Relaxed point defects in CaZn2N2 (P-3m1)

Each is one defect in a periodic cell, named by the atoms that it adds and removes. Nearby atoms may have rearranged, and its site needn't be the most stable one. Unless it was free, the lattice is the bulk crystal's, which may come from another functional.

One N vacancy (Ca18N35Zn36, net moment 0.8 μB), relaxed in r2SCAN:
89
Lattice="-5.1603 -8.9379 0 10.3206 0 0 -15.4808 -8.9379 11.9547" pbc="T T T"
Ca -1.731 -8.932 0.006
Ca 1.731 -8.932 0.006
Ca 5.16 -2.991 0.006
N -6.876 -9.924 1.563
N -3.444 -9.924 1.563
N 0 -9.931 1.565
N -1.728 -6.952 1.563
N 1.728 -6.952 1.563
N -3.444 -3.98 1.563
N 0 -3.972 1.555
N 3.444 -3.98 1.563
Zn 0 -7.95 2.165
Zn -3.439 -7.946 2.189
Zn 3.439 -7.946 2.189
Zn -1.718 -4.964 2.166
Zn 1.718 -4.964 2.166
Zn 5.16 -4.964 2.189
Zn 0 -1.988 2.166
Zn 3.445 -1.983 2.165
Zn 6.876 -1.983 2.165
Zn -5.16 -6.952 3.704
Zn -6.88 -9.942 3.817
Zn -3.441 -9.942 3.817
Zn 0 -9.931 3.817
Zn -1.711 -6.946 3.817
Zn 1.711 -6.946 3.817
Zn -3.431 -3.967 3.817
Zn 0 -3.972 3.818
Zn 3.431 -3.967 3.817
N -8.6 -10.924 4.421
N -5.16 -10.926 4.422
N -1.72 -10.924 4.421
N -6.879 -7.944 4.413
N -3.442 -7.944 4.413
N 0 -7.944 4.421
N -5.16 -4.968 4.413
N -1.719 -4.965 4.422
N 1.719 -4.965 4.422
Ca -10.321 -11.917 5.973
Ca -6.879 -11.918 5.982
Ca -3.441 -11.918 5.982
Ca -8.6 -8.938 5.973
Ca -5.16 -8.926 5.958
Ca -1.72 -8.938 5.973
Ca -6.87 -5.965 5.958
Ca -3.451 -5.965 5.958
Ca 0 -5.957 5.982
N -12.038 -12.911 7.541
N -8.603 -12.911 7.541
N -5.16 -12.91 7.549
N -10.321 -9.931 7.528
N -6.881 -9.928 7.541
N -3.439 -9.928 7.541
N -8.599 -6.954 7.541
N -5.16 -6.952 7.531
N -1.722 -6.954 7.541
Zn -13.755 -13.906 8.133
Zn -10.321 -13.912 8.131
Zn -6.886 -13.906 8.133
Zn -12.031 -10.919 8.131
Zn -8.61 -10.919 8.131
Zn -5.16 -10.918 8.133
Zn -10.321 -7.956 8.131
Zn -6.873 -7.94 8.131
Zn -3.448 -7.94 8.131
Zn -17.192 -15.901 9.771
Zn -13.77 -15.901 9.771
Zn -10.321 -15.89 9.8
Zn -15.481 -12.91 9.782
Zn -12.035 -12.897 9.771
Zn -8.606 -12.897 9.771
Zn -13.746 -9.933 9.771
Zn -10.321 -9.931 9.804
Zn -6.895 -9.933 9.771
N -13.759 -13.904 10.397
N -10.321 -13.908 10.406
N -6.882 -13.904 10.397
N -12.039 -10.923 10.395
N -8.602 -10.923 10.395
N -5.16 -10.922 10.397
N -10.321 -7.946 10.395
N -6.877 -7.943 10.406
N -3.444 -7.943 10.406
Ca -15.481 -14.897 11.95
Ca -12.107 -14.858 11.896
Ca -8.534 -14.858 11.896
Ca -13.76 -11.917 11.95
Ca -6.881 -11.917 11.95
Ca -5.16 -9.014 11.896
